Relaxed surfaces of O9Na6S2 (Fm-3m)

Miller indices refer to the conventional cell with roughly a = 9.6 Å. A slab's termination, or an adsorbate's site, needn't be the most stable one. Unless it was free, the lattice is the bulk crystal's, which may come from another functional.

A (111) slab (12 Na, 18 O and 4 S atoms), relaxed in PBEsol:
34
Lattice="6.839 0 0 -3.4195 5.9227 0 0 0 24.1903" pbc="T T F"
O 1.224 0.706 7.426
O 5.615 0.706 7.426
O 3.419 4.51 7.426
S 0 0 7.902
Na -1.673 2.983 8.021
Na 1.673 2.983 8.021
Na 0 5.88 8.021
O 3.419 1.974 9.248
O 0 3.948 9.234
O 0 0 9.409
Na 0 2.071 10.588
Na -1.626 4.887 10.588
Na 1.626 4.887 10.588
S 3.419 1.974 10.742
O 2.201 1.271 11.232
O 4.638 1.271 11.232
O 3.419 3.381 11.232
O 0 2.542 12.958
O -1.218 4.652 12.958
O 1.218 4.652 12.958
S 0 3.948 13.449
Na 1.793 1.035 13.602
Na 5.046 1.035 13.602
Na 3.419 3.852 13.602
O 0 0 14.782
O 0 3.948 14.942
O 3.419 1.974 14.956
Na 3.419 0.043 16.169
Na 1.747 2.94 16.169
Na 5.092 2.94 16.169
S 0 0 16.288
O 0 1.413 16.765
O -2.196 5.216 16.765
O 2.196 5.216 16.765

A (221) slab (42 Na, 63 O and 14 S atoms), relaxed in PBEsol:
119
Lattice="6.839 0 0 0 20.5169 0 0 0 27.8258" pbc="T T F"
O 0 18.336 7.345
Na 1.624 16.777 7.816
Na 5.215 16.777 7.816
O 1.227 20.345 7.982
O 5.612 20.345 7.982
S 0 19.54 8.233
O 0 15.311 8.391
Na 3.419 19.435 8.417
O 3.419 3.38 8.984
O 3.419 17.212 9.046
Na 1.678 1.803 9.205
Na 5.161 1.803 9.205
O 2.195 5.406 9.589
O 4.644 5.406 9.589
O 0 19.076 9.663
S 3.419 4.597 9.846
S 0 14.951 9.849
Na 0 4.54 9.982
Na 3.419 15.03 9.973
O 3.419 0.479 10.117
O 1.229 14.189 10.17
O 5.61 14.189 10.17
O 0 2.355 10.628
O 0 16.231 10.646
O 0 8.936 10.673
Na 1.798 17.728 10.678
Na 5.041 17.728 10.678
Na 1.751 7.401 10.815
Na 5.088 7.401 10.815
O 1.226 10.965 11.245
O 5.612 10.965 11.245
O 3.419 4.165 11.289
Na 0 0.19 11.423
S 3.419 0.054 11.55
S 0 10.171 11.513
Na 3.419 10.173 11.591
O 0 6.082 11.729
O 2.202 19.756 11.819
O 4.637 19.756 11.819
Na 1.623 2.874 12.189
Na 5.215 2.874 12.189
O 3.419 7.971 12.247
Na 1.574 13.099 12.316
Na 5.265 13.099 12.316
O 3.419 14.728 12.267
O 3.419 1.263 12.414
O 2.206 16.77 12.812
O 4.633 16.77 12.812
Na 3.419 5.813 13.019
O 0 9.769 12.967
S 3.419 15.952 13.114
S 0 5.677 13.164
Na 0 15.829 13.164
O 3.419 11.792 13.277
O 1.219 4.866 13.443
O 5.62 4.866 13.443
Na 1.798 8.527 13.783
Na 5.04 8.527 13.783
O 0 20.465 13.802
O 0 13.678 13.913
O 0 6.891 14.024
Na 1.798 18.829 14.043
Na 5.04 18.829 14.043
O 1.219 1.973 14.383
O 5.62 1.973 14.383
O 3.419 15.563 14.549
S 0 1.162 14.662
S 3.419 11.404 14.711
Na 0 11.527 14.662
Na 3.419 1.026 14.807
O 0 17.587 14.859
O 2.206 10.586 15.014
O 4.633 10.586 15.014
O 3.419 5.576 15.412
Na 1.574 14.257 15.51
Na 5.265 14.257 15.51
Na 1.623 3.965 15.637
Na 5.215 3.965 15.637
O 3.419 12.628 15.559
O 3.419 19.385 15.579
O 2.202 7.6 16.007
O 4.637 7.6 16.007
O 0 0.757 16.097
Na 3.419 17.183 16.235
S 3.419 6.785 16.276
S 0 17.184 16.313
Na 0 6.649 16.403
O 3.419 2.674 16.536
O 1.226 16.39 16.581
O 5.612 16.39 16.581
Na 1.751 19.955 17.011
Na 5.088 19.955 17.011
Na 1.798 9.628 17.148
Na 5.041 9.628 17.148
O 0 4.484 17.198
O 0 11.125 17.18
O 0 18.42 17.153
O 3.419 6.36 17.709
O 1.229 13.167 17.655
O 5.61 13.167 17.655
Na 0 2.299 17.844
Na 3.419 12.326 17.853
S 3.419 2.242 17.98
S 0 12.405 17.977
O 2.195 1.433 18.237
O 4.644 1.433 18.237
O 0 8.28 18.163
Na 1.678 5.036 18.621
Na 5.161 5.036 18.621
O 3.419 3.459 18.842
O 3.419 10.144 18.78
Na 3.419 7.921 19.409
O 0 12.045 19.435
S 0 7.816 19.593
O 1.227 7.011 19.844
O 5.612 7.011 19.844
Na 1.624 10.579 20.01
Na 5.215 10.579 20.01
O 0 9.02 20.481
